Relaxed structures from a DFT study of these cases:
- a 2-atom Cu cluster on bare wurtzite ZnO(10-10)
- a single Cu adatom on bare wurtzite ZnO(10-10)
- a 3-atom Cu cluster on bare wurtzite ZnO(10-10)
- a 4-atom Cu cluster on bare wurtzite ZnO(10-10)
- a 5-atom Cu cluster on bare wurtzite ZnO(10-10)
- a 6-atom Cu cluster on bare wurtzite ZnO(10-10)

They can include metastable forms and reference structures, such as a clean host or a free molecule. Learned potentials proposed many of the starting structures, and made any amorphous part.

A slab (Cu4O64Zn64), relaxed in rev-vdW-DF2 with the first 64 atoms held:
132
Lattice="12.9027 0 0 0 10.3924 0 0 0 27.8" pbc="T T F"
O 1.607 1.972 2
O 4.833 1.972 2
O 8.059 1.972 2
O 11.284 1.972 2
O 1.607 7.168 2
O 4.833 7.168 2
O 8.059 7.168 2
O 11.284 7.168 2
Zn 1.607 0.163 2.344
Zn 4.833 0.163 2.344
Zn 8.059 0.163 2.344
Zn 11.284 0.163 2.344
Zn 1.607 5.359 2.344
Zn 4.833 5.359 2.344
Zn 8.059 5.359 2.344
Zn 11.284 5.359 2.344
Zn 3.22 2.578 2.815
Zn 6.446 2.578 2.815
Zn 9.671 2.578 2.815
Zn 12.897 2.578 2.815
Zn 3.22 7.774 2.815
Zn 6.446 7.774 2.815
Zn 9.671 7.774 2.815
Zn 12.897 7.774 2.815
O 3.22 4.541 2.964
O 6.446 4.541 2.964
O 9.671 4.541 2.964
O 12.897 4.541 2.964
O 3.22 9.737 2.964
O 6.446 9.737 2.964
O 9.671 9.737 2.964
O 12.897 9.737 2.964
O 3.22 1.941 4.765
O 6.446 1.941 4.765
O 9.671 1.941 4.765
O 12.897 1.941 4.765
O 3.22 7.137 4.765
O 6.446 7.137 4.765
O 9.671 7.137 4.765
O 12.897 7.137 4.765
Zn 3.22 5.179 4.878
Zn 6.446 5.179 4.878
Zn 9.671 5.179 4.878
Zn 12.897 5.179 4.878
Zn 3.22 10.376 4.878
Zn 6.446 10.376 4.878
Zn 9.671 10.376 4.878
Zn 12.897 10.376 4.878
Zn 1.607 2.556 5.675
Zn 4.833 2.556 5.675
Zn 8.059 2.556 5.675
Zn 11.284 2.556 5.675
Zn 1.607 7.752 5.675
Zn 4.833 7.752 5.675
Zn 8.059 7.752 5.675
Zn 11.284 7.752 5.675
O 1.607 4.53 5.758
O 4.833 4.53 5.758
O 8.059 4.53 5.758
O 11.284 4.53 5.758
O 1.607 9.726 5.758
O 4.833 9.726 5.758
O 8.059 9.726 5.758
O 11.284 9.726 5.758
O 1.623 1.936 7.584
O 4.825 1.939 7.574
O 8.05 1.941 7.596
O 11.311 1.943 7.607
O 1.595 7.134 7.583
O 4.84 7.138 7.582
O 8.062 7.132 7.585
O 11.275 7.125 7.582
Zn 1.589 5.14 7.66
Zn 4.846 5.145 7.659
Zn 8.071 5.139 7.668
Zn 11.278 5.131 7.672
Zn 1.601 10.356 7.655
Zn 4.83 10.36 7.656
Zn 8.056 10.352 7.672
Zn 11.282 10.354 7.672
Zn 6.415 2.572 8.539
Zn 9.677 2.555 8.522
Zn 3.217 7.73 8.496
Zn 6.452 7.758 8.505
Zn 9.671 7.766 8.511
Zn 12.883 7.753 8.505
Zn 0.044 2.557 8.579
Zn 3.225 2.594 8.556
O 6.455 4.549 8.606
O 9.67 4.532 8.63
O 12.89 4.534 8.611
O 3.219 4.569 8.573
O 0.001 9.73 8.632
O 3.217 9.71 8.613
O 6.431 9.734 8.631
O 9.668 9.741 8.637
O 3.263 1.985 10.418
O 6.41 1.954 10.444
O 3.223 7.093 10.431
O 6.455 7.128 10.444
O 9.664 7.118 10.443
O 12.863 7.084 10.429
Zn 3.189 0.039 10.462
O 9.672 1.936 10.467
O 0.072 1.952 10.503
Zn 3.211 5.055 10.542
Zn 6.447 5.119 10.571
Zn 9.67 5.133 10.604
Zn 12.901 5.076 10.586
Zn 6.47 10.391 10.55
Zn 9.664 10.358 10.618
Zn 12.861 10.386 10.558
Zn 8.031 2.729 11.137
Zn 11.322 2.716 11.128
Zn 1.588 7.786 11.109
Zn 4.828 7.838 11.126
Zn 8.066 7.936 11.12
Zn 11.276 7.923 11.116
O 1.611 4.535 11.432
O 4.833 4.582 11.419
O 1.6 9.646 11.445
Zn 4.821 2.675 11.497
O 11.277 4.546 11.47
O 8.054 4.56 11.475
O 4.803 9.708 11.465
O 11.291 9.747 11.47
O 8.033 9.759 11.477
Zn 1.677 2.638 11.626
Cu 1.913 0.538 12.841
Cu 4.571 0.565 12.888
Cu 3.156 2.324 13.638
Cu 5.548 2.464 13.869

A slab (Cu4O64Zn64), relaxed in PBEsol with the first 64 atoms held:
132
Lattice="12.9027 0 0 0 10.3924 0 0 0 27.8" pbc="T T F"
O 1.607 1.972 2
O 4.833 1.972 2
O 8.059 1.972 2
O 11.284 1.972 2
O 1.607 7.168 2
O 4.833 7.168 2
O 8.059 7.168 2
O 11.284 7.168 2
Zn 1.607 0.163 2.344
Zn 4.833 0.163 2.344
Zn 8.059 0.163 2.344
Zn 11.284 0.163 2.344
Zn 1.607 5.359 2.344
Zn 4.833 5.359 2.344
Zn 8.059 5.359 2.344
Zn 11.284 5.359 2.344
Zn 3.22 2.578 2.815
Zn 6.446 2.578 2.815
Zn 9.671 2.578 2.815
Zn 12.897 2.578 2.815
Zn 3.22 7.774 2.815
Zn 6.446 7.774 2.815
Zn 9.671 7.774 2.815
Zn 12.897 7.774 2.815
O 3.22 4.541 2.964
O 6.446 4.541 2.964
O 9.671 4.541 2.964
O 12.897 4.541 2.964
O 3.22 9.737 2.964
O 6.446 9.737 2.964
O 9.671 9.737 2.964
O 12.897 9.737 2.964
O 3.22 1.941 4.765
O 6.446 1.941 4.765
O 9.671 1.941 4.765
O 12.897 1.941 4.765
O 3.22 7.137 4.765
O 6.446 7.137 4.765
O 9.671 7.137 4.765
O 12.897 7.137 4.765
Zn 3.22 5.179 4.878
Zn 6.446 5.179 4.878
Zn 9.671 5.179 4.878
Zn 12.897 5.179 4.878
Zn 3.22 10.376 4.878
Zn 6.446 10.376 4.878
Zn 9.671 10.376 4.878
Zn 12.897 10.376 4.878
Zn 1.607 2.556 5.675
Zn 4.833 2.556 5.675
Zn 8.059 2.556 5.675
Zn 11.284 2.556 5.675
Zn 1.607 7.752 5.675
Zn 4.833 7.752 5.675
Zn 8.059 7.752 5.675
Zn 11.284 7.752 5.675
O 1.607 4.53 5.758
O 4.833 4.53 5.758
O 8.059 4.53 5.758
O 11.284 4.53 5.758
O 1.607 9.726 5.758
O 4.833 9.726 5.758
O 8.059 9.726 5.758
O 11.284 9.726 5.758
O 1.619 7.126 7.545
O 1.618 1.934 7.563
O 4.836 1.928 7.563
O 8.059 1.929 7.565
O 11.271 1.941 7.562
Zn 1.619 5.163 7.635
Zn 8.055 5.167 7.648
Zn 11.289 5.163 7.64
O 4.807 7.139 7.584
O 8.071 7.143 7.585
O 11.281 7.13 7.551
Zn 1.629 10.348 7.635
Zn 8.052 10.341 7.644
Zn 11.263 10.36 7.625
Zn 4.822 5.166 7.651
Zn 4.836 10.337 7.651
Zn 6.445 2.58 8.449
Zn 9.663 2.599 8.447
Zn 12.899 2.555 8.436
Zn 0.01 7.798 8.43
Zn 3.229 2.573 8.458
O 0.008 4.514 8.544
Zn 3.176 7.766 8.535
Zn 6.435 7.768 8.461
Zn 9.702 7.758 8.5
O 12.886 9.761 8.513
O 3.211 4.536 8.593
O 6.441 4.542 8.565
O 9.675 4.556 8.571
O 3.224 9.732 8.559
O 6.451 9.732 8.574
O 9.672 9.729 8.564
O 0.019 7.157 10.254
O 3.237 1.891 10.367
O 6.454 1.928 10.368
O 9.673 1.931 10.366
O 12.877 1.89 10.354
Zn 12.89 5.215 10.418
O 6.448 7.136 10.389
O 3.152 7.159 10.436
O 9.728 7.163 10.433
Zn 0.048 10.294 10.427
Zn 3.229 5.209 10.518
Zn 6.438 5.172 10.523
Zn 9.682 5.189 10.527
Zn 3.213 10.288 10.523
Zn 6.446 10.35 10.531
Zn 9.624 10.359 10.465
Zn 11.289 2.772 10.946
Zn 1.605 2.63 10.979
Zn 4.833 2.753 10.964
Zn 8.059 2.777 10.959
Zn 4.8 7.936 10.989
Zn 8.073 7.946 10.995
Zn 11.399 7.77 11.229
O 4.822 4.556 11.347
O 8.065 4.579 11.338
O 11.319 4.573 11.323
O 1.598 9.722 11.324
O 11.275 9.772 11.307
O 1.607 4.458 11.375
O 4.843 9.748 11.355
O 8.065 9.758 11.369
Zn 1.534 7.835 11.527
Cu 1.184 5.788 12.666
Cu 11.426 9.364 13.103
Cu 0.06 7.595 13.525
Cu 11.629 8.572 15.185

A slab (Cu4O64Zn64), relaxed in rev-vdW-DF2 with the first 64 atoms held:
132
Lattice="12.9027 0 0 0 10.3924 0 0 0 27.8" pbc="T T F"
O 1.607 1.972 2
O 4.833 1.972 2
O 8.059 1.972 2
O 11.284 1.972 2
O 1.607 7.168 2
O 4.833 7.168 2
O 8.059 7.168 2
O 11.284 7.168 2
Zn 1.607 0.163 2.344
Zn 4.833 0.163 2.344
Zn 8.059 0.163 2.344
Zn 11.284 0.163 2.344
Zn 1.607 5.359 2.344
Zn 4.833 5.359 2.344
Zn 8.059 5.359 2.344
Zn 11.284 5.359 2.344
Zn 3.22 2.578 2.815
Zn 6.446 2.578 2.815
Zn 9.671 2.578 2.815
Zn 12.897 2.578 2.815
Zn 3.22 7.774 2.815
Zn 6.446 7.774 2.815
Zn 9.671 7.774 2.815
Zn 12.897 7.774 2.815
O 3.22 4.541 2.964
O 6.446 4.541 2.964
O 9.671 4.541 2.964
O 12.897 4.541 2.964
O 3.22 9.737 2.964
O 6.446 9.737 2.964
O 9.671 9.737 2.964
O 12.897 9.737 2.964
O 3.22 1.941 4.765
O 6.446 1.941 4.765
O 9.671 1.941 4.765
O 12.897 1.941 4.765
O 3.22 7.137 4.765
O 6.446 7.137 4.765
O 9.671 7.137 4.765
O 12.897 7.137 4.765
Zn 3.22 5.179 4.878
Zn 6.446 5.179 4.878
Zn 9.671 5.179 4.878
Zn 12.897 5.179 4.878
Zn 3.22 10.376 4.878
Zn 6.446 10.376 4.878
Zn 9.671 10.376 4.878
Zn 12.897 10.376 4.878
Zn 1.607 2.556 5.675
Zn 4.833 2.556 5.675
Zn 8.059 2.556 5.675
Zn 11.284 2.556 5.675
Zn 1.607 7.752 5.675
Zn 4.833 7.752 5.675
Zn 8.059 7.752 5.675
Zn 11.284 7.752 5.675
O 1.607 4.53 5.758
O 4.833 4.53 5.758
O 8.059 4.53 5.758
O 11.284 4.53 5.758
O 1.607 9.726 5.758
O 4.833 9.726 5.758
O 8.059 9.726 5.758
O 11.284 9.726 5.758
O 1.619 1.934 7.582
O 4.837 1.929 7.584
O 8.059 1.932 7.587
O 11.27 1.942 7.583
O 1.618 7.128 7.568
O 4.807 7.141 7.608
O 8.07 7.144 7.607
O 11.283 7.132 7.575
Zn 11.263 10.35 7.649
Zn 1.62 5.154 7.658
Zn 4.825 5.158 7.675
Zn 8.056 5.158 7.673
Zn 11.287 5.154 7.664
Zn 1.63 10.338 7.658
Zn 4.836 10.328 7.676
Zn 8.05 10.333 7.668
Zn 12.899 2.542 8.492
Zn 3.229 2.559 8.515
Zn 6.445 2.567 8.509
Zn 9.664 2.587 8.506
Zn 0.009 7.778 8.5
Zn 6.435 7.757 8.521
O 0.007 4.514 8.597
O 3.213 4.536 8.646
O 6.442 4.543 8.627
O 9.675 4.557 8.633
Zn 9.701 7.745 8.558
Zn 3.176 7.751 8.595
O 3.224 9.73 8.619
O 6.45 9.734 8.635
O 9.671 9.728 8.618
O 12.887 9.757 8.566
O 0.022 7.159 10.349
O 3.238 1.89 10.438
O 6.454 1.927 10.445
O 9.674 1.93 10.44
O 12.878 1.887 10.423
Zn 12.895 5.203 10.485
O 6.447 7.136 10.465
O 3.145 7.156 10.516
O 9.729 7.161 10.509
Zn 0.048 10.278 10.494
Zn 9.624 10.346 10.534
Zn 3.229 5.194 10.586
Zn 6.439 5.16 10.603
Zn 9.685 5.177 10.606
Zn 3.212 10.276 10.599
Zn 6.445 10.338 10.612
Zn 1.605 2.6 11.123
Zn 4.832 2.729 11.113
Zn 11.292 2.748 11.093
Zn 8.06 2.752 11.11
Zn 4.796 7.912 11.136
Zn 8.073 7.925 11.143
O 11.328 4.571 11.437
Zn 11.398 7.754 11.356
O 1.593 9.73 11.441
O 11.277 9.769 11.411
O 1.604 4.451 11.477
O 4.82 4.552 11.463
O 8.068 4.574 11.458
O 4.841 9.743 11.475
O 8.069 9.756 11.484
Zn 1.536 7.83 11.661
Cu 1.185 5.768 12.821
Cu 11.383 9.389 13.237
Cu 0.042 7.597 13.679
Cu 11.541 8.566 15.342

A slab (Cu5O64Zn64), relaxed in r2SCAN+rVV10 with the first 64 atoms held:
133
Lattice="12.9027 0 0 0 10.3924 0 0 0 27.8" pbc="T T F"
O 1.607 1.972 2
O 4.833 1.972 2
O 8.059 1.972 2
O 11.284 1.972 2
O 1.607 7.168 2
O 4.833 7.168 2
O 8.059 7.168 2
O 11.284 7.168 2
Zn 1.607 0.163 2.344
Zn 4.833 0.163 2.344
Zn 8.059 0.163 2.344
Zn 11.284 0.163 2.344
Zn 1.607 5.359 2.344
Zn 4.833 5.359 2.344
Zn 8.059 5.359 2.344
Zn 11.284 5.359 2.344
Zn 3.22 2.578 2.815
Zn 6.446 2.578 2.815
Zn 9.671 2.578 2.815
Zn 12.897 2.578 2.815
Zn 3.22 7.774 2.815
Zn 6.446 7.774 2.815
Zn 9.671 7.774 2.815
Zn 12.897 7.774 2.815
O 3.22 4.541 2.964
O 6.446 4.541 2.964
O 9.671 4.541 2.964
O 12.897 4.541 2.964
O 3.22 9.737 2.964
O 6.446 9.737 2.964
O 9.671 9.737 2.964
O 12.897 9.737 2.964
O 3.22 1.941 4.765
O 6.446 1.941 4.765
O 9.671 1.941 4.765
O 12.897 1.941 4.765
O 3.22 7.137 4.765
O 6.446 7.137 4.765
O 9.671 7.137 4.765
O 12.897 7.137 4.765
Zn 3.22 5.179 4.878
Zn 6.446 5.179 4.878
Zn 9.671 5.179 4.878
Zn 12.897 5.179 4.878
Zn 3.22 10.376 4.878
Zn 6.446 10.376 4.878
Zn 9.671 10.376 4.878
Zn 12.897 10.376 4.878
Zn 1.607 2.556 5.675
Zn 4.833 2.556 5.675
Zn 8.059 2.556 5.675
Zn 11.284 2.556 5.675
Zn 1.607 7.752 5.675
Zn 4.833 7.752 5.675
Zn 8.059 7.752 5.675
Zn 11.284 7.752 5.675
O 1.607 4.53 5.758
O 4.833 4.53 5.758
O 8.059 4.53 5.758
O 11.284 4.53 5.758
O 1.607 9.726 5.758
O 4.833 9.726 5.758
O 8.059 9.726 5.758
O 11.284 9.726 5.758
O 1.629 7.113 7.548
O 4.811 7.113 7.548
O 8.046 7.12 7.537
O 11.296 7.12 7.536
O 1.604 1.929 7.575
O 4.837 1.929 7.575
O 8.067 1.941 7.576
O 11.277 1.942 7.576
Zn 1.609 5.141 7.641
Zn 4.832 5.141 7.642
Zn 8.064 5.15 7.629
Zn 11.279 5.15 7.629
Zn 1.614 10.345 7.644
Zn 4.826 10.345 7.644
Zn 8.06 10.366 7.63
Zn 11.284 10.366 7.63
Zn 9.671 7.854 8.307
Zn 0.015 7.806 8.37
Zn 6.425 7.805 8.371
Zn 9.672 2.529 8.493
Zn 3.221 2.578 8.45
Zn 6.449 2.553 8.463
Zn 12.894 2.552 8.463
Zn 3.22 7.752 8.472
O 3.22 4.538 8.586
O 6.464 4.516 8.572
O 9.671 4.497 8.585
O 12.879 4.516 8.571
O 3.22 9.719 8.574
O 6.462 9.761 8.584
O 9.672 9.8 8.622
O 12.882 9.762 8.584
O 9.67 7.136 10.124
O 0.061 7.126 10.23
O 6.377 7.126 10.231
O 3.22 1.914 10.367
O 6.493 1.947 10.416
O 12.851 1.946 10.415
Zn 0.064 5.185 10.448
Zn 6.376 5.184 10.449
Zn 9.672 5.204 10.413
O 3.219 7.13 10.403
O 9.671 1.973 10.484
Zn 3.221 5.164 10.537
Zn 3.22 10.341 10.517
Zn 6.468 10.356 10.522
Zn 12.876 10.355 10.522
Zn 9.672 10.358 10.566
Zn 8.046 7.77 10.921
Zn 11.293 7.771 10.92
Zn 1.613 2.72 10.996
Zn 4.828 2.718 10.996
Zn 1.597 7.956 11.013
Zn 4.84 7.958 11.011
Zn 8.051 2.814 11.072
Zn 11.293 2.812 11.071
O 1.599 4.532 11.353
O 4.841 4.531 11.353
O 8.055 4.674 11.449
O 11.289 4.672 11.447
O 8.062 9.69 11.445
O 11.282 9.689 11.446
O 1.589 9.771 11.352
O 4.851 9.773 11.351
Cu 8.119 6.107 12.77
Cu 11.231 6.105 12.769
Cu 8.136 8.541 13.088
Cu 11.22 8.537 13.089
Cu 9.676 7.183 14.127

A slab (Cu5O64Zn64, net moment 1 μB), relaxed in r2SCAN+rVV10 with the first 64 atoms held:
133
Lattice="12.9027 0 0 0 10.3924 0 0 0 27.8" pbc="T T F"
O 1.607 1.972 2
O 4.833 1.972 2
O 8.059 1.972 2
O 11.284 1.972 2
O 1.607 7.168 2
O 4.833 7.168 2
O 8.059 7.168 2
O 11.284 7.168 2
Zn 1.607 0.163 2.344
Zn 4.833 0.163 2.344
Zn 8.059 0.163 2.344
Zn 11.284 0.163 2.344
Zn 1.607 5.359 2.344
Zn 4.833 5.359 2.344
Zn 8.059 5.359 2.344
Zn 11.284 5.359 2.344
Zn 3.22 2.578 2.815
Zn 6.446 2.578 2.815
Zn 9.671 2.578 2.815
Zn 12.897 2.578 2.815
Zn 3.22 7.774 2.815
Zn 6.446 7.774 2.815
Zn 9.671 7.774 2.815
Zn 12.897 7.774 2.815
O 3.22 4.541 2.964
O 6.446 4.541 2.964
O 9.671 4.541 2.964
O 12.897 4.541 2.964
O 3.22 9.737 2.964
O 6.446 9.737 2.964
O 9.671 9.737 2.964
O 12.897 9.737 2.964
O 3.22 1.941 4.765
O 6.446 1.941 4.765
O 9.671 1.941 4.765
O 12.897 1.941 4.765
O 3.22 7.137 4.765
O 6.446 7.137 4.765
O 9.671 7.137 4.765
O 12.897 7.137 4.765
Zn 3.22 5.179 4.878
Zn 6.446 5.179 4.878
Zn 9.671 5.179 4.878
Zn 12.897 5.179 4.878
Zn 3.22 10.376 4.878
Zn 6.446 10.376 4.878
Zn 9.671 10.376 4.878
Zn 12.897 10.376 4.878
Zn 1.607 2.556 5.675
Zn 4.833 2.556 5.675
Zn 8.059 2.556 5.675
Zn 11.284 2.556 5.675
Zn 1.607 7.752 5.675
Zn 4.833 7.752 5.675
Zn 8.059 7.752 5.675
Zn 11.284 7.752 5.675
O 1.607 4.53 5.758
O 4.833 4.53 5.758
O 8.059 4.53 5.758
O 11.284 4.53 5.758
O 1.607 9.726 5.758
O 4.833 9.726 5.758
O 8.059 9.726 5.758
O 11.284 9.726 5.758
O 11.284 1.938 7.539
O 1.62 1.934 7.554
O 4.833 1.948 7.602
O 8.046 1.934 7.554
Zn 4.833 5.135 7.65
Zn 1.638 5.15 7.634
Zn 8.028 5.151 7.634
Zn 11.284 5.159 7.625
O 1.63 7.133 7.558
O 4.833 7.127 7.564
O 8.036 7.133 7.558
O 11.284 7.138 7.559
Zn 1.627 10.366 7.628
Zn 8.039 10.366 7.628
Zn 11.284 10.375 7.616
Zn 4.833 10.37 7.654
Zn -0.001 2.617 8.433
Zn 9.666 2.617 8.434
Zn 0.009 7.734 8.427
Zn 9.657 7.734 8.427
Zn 3.193 2.566 8.537
Zn 6.473 2.566 8.537
O 0.002 4.576 8.511
O 9.663 4.576 8.511
Zn 3.232 7.771 8.459
Zn 6.434 7.771 8.459
O 9.669 9.7 8.526
O 12.9 9.7 8.525
O 3.225 4.532 8.562
O 6.441 4.532 8.562
O 3.213 9.738 8.602
O 6.453 9.738 8.602
Zn 0.003 0.029 10.343
Zn 9.664 0.03 10.343
O 9.689 1.964 10.26
O 12.878 1.964 10.26
O 0.013 7.106 10.354
O 3.22 7.103 10.37
O 6.446 7.104 10.371
O 9.652 7.107 10.354
Zn 3.243 0.017 10.523
Zn 6.424 0.017 10.523
O 3.16 1.964 10.453
O 6.506 1.964 10.453
Zn 0.012 5.083 10.461
Zn 3.198 5.094 10.519
Zn 6.467 5.095 10.519
Zn 9.652 5.084 10.461
Zn 4.833 2.727 11.02
Zn 11.284 7.824 10.956
Zn 1.62 7.876 11.002
Zn 4.833 7.912 10.987
Zn 8.046 7.877 11.003
Zn 11.284 2.66 11.202
O 1.59 4.513 11.328
O 8.074 4.515 11.33
O 4.833 4.555 11.33
O 11.284 4.556 11.28
O 4.833 9.726 11.346
O 11.285 9.683 11.278
O 1.577 9.717 11.389
O 8.09 9.717 11.39
Zn 1.502 2.631 11.46
Zn 8.161 2.633 11.461
Cu 0.978 0.606 12.701
Cu 8.69 0.608 12.7
Cu 11.283 0.563 12.702
Cu 10.015 2.402 13.381
Cu 12.554 2.397 13.383

A slab (Cu5O64Zn64, net moment 1 μB), relaxed in r2SCAN+rVV10 with the first 64 atoms held:
133
Lattice="12.9027 0 0 0 10.3924 0 0 0 27.8" pbc="T T F"
O 1.607 1.972 2
O 4.833 1.972 2
O 8.059 1.972 2
O 11.284 1.972 2
O 1.607 7.168 2
O 4.833 7.168 2
O 8.059 7.168 2
O 11.284 7.168 2
Zn 1.607 0.163 2.344
Zn 4.833 0.163 2.344
Zn 8.059 0.163 2.344
Zn 11.284 0.163 2.344
Zn 1.607 5.359 2.344
Zn 4.833 5.359 2.344
Zn 8.059 5.359 2.344
Zn 11.284 5.359 2.344
Zn 3.22 2.578 2.815
Zn 6.446 2.578 2.815
Zn 9.671 2.578 2.815
Zn 12.897 2.578 2.815
Zn 3.22 7.774 2.815
Zn 6.446 7.774 2.815
Zn 9.671 7.774 2.815
Zn 12.897 7.774 2.815
O 3.22 4.541 2.964
O 6.446 4.541 2.964
O 9.671 4.541 2.964
O 12.897 4.541 2.964
O 3.22 9.737 2.964
O 6.446 9.737 2.964
O 9.671 9.737 2.964
O 12.897 9.737 2.964
O 3.22 1.941 4.765
O 6.446 1.941 4.765
O 9.671 1.941 4.765
O 12.897 1.941 4.765
O 3.22 7.137 4.765
O 6.446 7.137 4.765
O 9.671 7.137 4.765
O 12.897 7.137 4.765
Zn 3.22 5.179 4.878
Zn 6.446 5.179 4.878
Zn 9.671 5.179 4.878
Zn 12.897 5.179 4.878
Zn 3.22 10.376 4.878
Zn 6.446 10.376 4.878
Zn 9.671 10.376 4.878
Zn 12.897 10.376 4.878
Zn 1.607 2.556 5.675
Zn 4.833 2.556 5.675
Zn 8.059 2.556 5.675
Zn 11.284 2.556 5.675
Zn 1.607 7.752 5.675
Zn 4.833 7.752 5.675
Zn 8.059 7.752 5.675
Zn 11.284 7.752 5.675
O 1.607 4.53 5.758
O 4.833 4.53 5.758
O 8.059 4.53 5.758
O 11.284 4.53 5.758
O 1.607 9.726 5.758
O 4.833 9.726 5.758
O 8.059 9.726 5.758
O 11.284 9.726 5.758
O 4.833 1.938 7.541
O 1.596 1.934 7.556
O 8.07 1.935 7.556
O 11.284 1.948 7.603
Zn 11.284 5.136 7.648
Zn 1.577 5.15 7.633
Zn 4.833 5.159 7.625
Zn 8.088 5.15 7.634
O 1.585 7.133 7.558
O 4.833 7.138 7.56
O 8.081 7.133 7.558
O 11.284 7.127 7.565
Zn 1.587 10.367 7.627
Zn 4.833 10.375 7.616
Zn 8.079 10.367 7.627
Zn 11.284 10.371 7.653
Zn 3.216 2.617 8.437
Zn 6.45 2.618 8.437
Zn 3.205 7.735 8.427
Zn 6.46 7.735 8.427
Zn 0.021 2.567 8.536
Zn 9.645 2.567 8.536
O 3.212 4.576 8.512
O 6.454 4.576 8.512
Zn 9.683 7.771 8.458
Zn 12.886 7.771 8.458
O 3.216 9.702 8.526
O 6.449 9.701 8.526
O 9.676 4.534 8.562
O 12.892 4.533 8.562
O 0.001 9.738 8.602
O 9.665 9.738 8.602
Zn 3.211 0.031 10.343
Zn 6.453 0.031 10.343
O 3.24 1.966 10.266
O 6.426 1.966 10.266
O 3.201 7.107 10.353
O 6.466 7.108 10.353
O 9.672 7.106 10.372
O 12.896 7.105 10.371
Zn 9.694 0.018 10.522
Zn 12.874 0.018 10.521
O 0.053 1.964 10.452
O 9.613 1.964 10.451
Zn 0.014 5.095 10.517
Zn 3.202 5.083 10.461
Zn 6.464 5.084 10.461
Zn 9.651 5.096 10.518
Zn 11.285 2.726 11.02
Zn 4.833 7.822 10.955
Zn 1.595 7.874 11.002
Zn 8.071 7.877 11.002
Zn 11.284 7.915 10.988
Zn 4.833 2.664 11.212
O 1.622 4.517 11.329
O 8.044 4.517 11.329
O 4.833 4.559 11.283
O 11.284 4.555 11.332
O 4.832 9.68 11.272
O 11.284 9.729 11.348
O 1.636 9.715 11.386
O 8.029 9.718 11.387
Zn 1.71 2.636 11.457
Zn 7.956 2.636 11.455
Cu 2.219 0.607 12.701
Cu 4.833 0.556 12.696
Cu 7.443 0.609 12.702
Cu 3.559 2.383 13.393
Cu 6.102 2.385 13.395

A slab (Cu5O64Zn64), relaxed in r2SCAN+rVV10 with the first 64 atoms held:
133
Lattice="12.9027 0 0 0 10.3924 0 0 0 27.8" pbc="T T F"
O 1.607 1.972 2
O 4.833 1.972 2
O 8.059 1.972 2
O 11.284 1.972 2
O 1.607 7.168 2
O 4.833 7.168 2
O 8.059 7.168 2
O 11.284 7.168 2
Zn 1.607 0.163 2.344
Zn 4.833 0.163 2.344
Zn 8.059 0.163 2.344
Zn 11.284 0.163 2.344
Zn 1.607 5.359 2.344
Zn 4.833 5.359 2.344
Zn 8.059 5.359 2.344
Zn 11.284 5.359 2.344
Zn 3.22 2.578 2.815
Zn 6.446 2.578 2.815
Zn 9.671 2.578 2.815
Zn 12.897 2.578 2.815
Zn 3.22 7.774 2.815
Zn 6.446 7.774 2.815
Zn 9.671 7.774 2.815
Zn 12.897 7.774 2.815
O 3.22 4.541 2.964
O 6.446 4.541 2.964
O 9.671 4.541 2.964
O 12.897 4.541 2.964
O 3.22 9.737 2.964
O 6.446 9.737 2.964
O 9.671 9.737 2.964
O 12.897 9.737 2.964
O 3.22 1.941 4.765
O 6.446 1.941 4.765
O 9.671 1.941 4.765
O 12.897 1.941 4.765
O 3.22 7.137 4.765
O 6.446 7.137 4.765
O 9.671 7.137 4.765
O 12.897 7.137 4.765
Zn 3.22 5.179 4.878
Zn 6.446 5.179 4.878
Zn 9.671 5.179 4.878
Zn 12.897 5.179 4.878
Zn 3.22 10.376 4.878
Zn 6.446 10.376 4.878
Zn 9.671 10.376 4.878
Zn 12.897 10.376 4.878
Zn 1.607 2.556 5.675
Zn 4.833 2.556 5.675
Zn 8.059 2.556 5.675
Zn 11.284 2.556 5.675
Zn 1.607 7.752 5.675
Zn 4.833 7.752 5.675
Zn 8.059 7.752 5.675
Zn 11.284 7.752 5.675
O 1.607 4.53 5.758
O 4.833 4.53 5.758
O 8.059 4.53 5.758
O 11.284 4.53 5.758
O 1.607 9.726 5.758
O 4.833 9.726 5.758
O 8.059 9.726 5.758
O 11.284 9.726 5.758
O 1.621 1.926 7.537
O 4.854 1.917 7.547
O 8.038 1.917 7.547
O 11.271 1.926 7.537
Zn 4.84 5.148 7.647
Zn 8.052 5.149 7.647
Zn 1.612 5.173 7.63
Zn 11.279 5.173 7.63
O 1.602 7.14 7.575
O 4.83 7.126 7.576
O 8.062 7.126 7.576
O 11.29 7.14 7.575
Zn 1.605 10.346 7.63
Zn 4.832 10.337 7.644
Zn 8.059 10.337 7.644
Zn 11.287 10.346 7.63
Zn 12.897 2.664 8.305
Zn 3.242 2.611 8.371
Zn 9.65 2.611 8.372
Zn 6.446 2.551 8.474
Zn 3.218 7.749 8.469
Zn 9.674 7.75 8.469
Zn 12.897 7.725 8.492
Zn 6.446 7.777 8.451
O 6.446 4.518 8.575
O 3.205 4.566 8.591
O 9.687 4.566 8.591
O 12.897 4.609 8.609
O 3.203 9.713 8.577
O 6.446 9.737 8.587
O 9.689 9.713 8.577
O 12.897 9.694 8.578
O 12.897 1.953 10.124
O 3.298 1.93 10.233
O 9.593 1.93 10.233
Zn 12.897 0.02 10.403
O 6.446 1.933 10.405
O 3.169 7.143 10.42
O 6.446 7.116 10.367
O 9.722 7.143 10.42
Zn 3.189 5.158 10.536
Zn 6.446 5.15 10.516
Zn 9.702 5.158 10.536
O 12.897 7.169 10.478
Zn 3.291 10.381 10.461
Zn 6.446 10.358 10.544
Zn 9.601 10.381 10.461
Zn 12.897 5.161 10.551
Zn 1.631 2.56 10.925
Zn 11.26 2.561 10.925
Zn 4.83 2.769 11.014
Zn 8.061 2.769 11.014
Zn 4.835 7.909 11.004
Zn 8.056 7.909 11.005
Zn 1.611 8.015 11.072
Zn 11.28 8.015 11.072
O 1.589 4.482 11.446
O 11.302 4.482 11.446
O 4.815 4.584 11.354
O 8.076 4.584 11.354
O 4.827 9.723 11.36
O 8.065 9.723 11.361
O 1.605 9.877 11.446
O 11.287 9.877 11.446
Cu 1.474 0.91 12.774
Cu 11.418 0.911 12.774
Cu 1.406 3.346 13.078
Cu 11.487 3.346 13.078
Cu 12.898 1.949 14.252
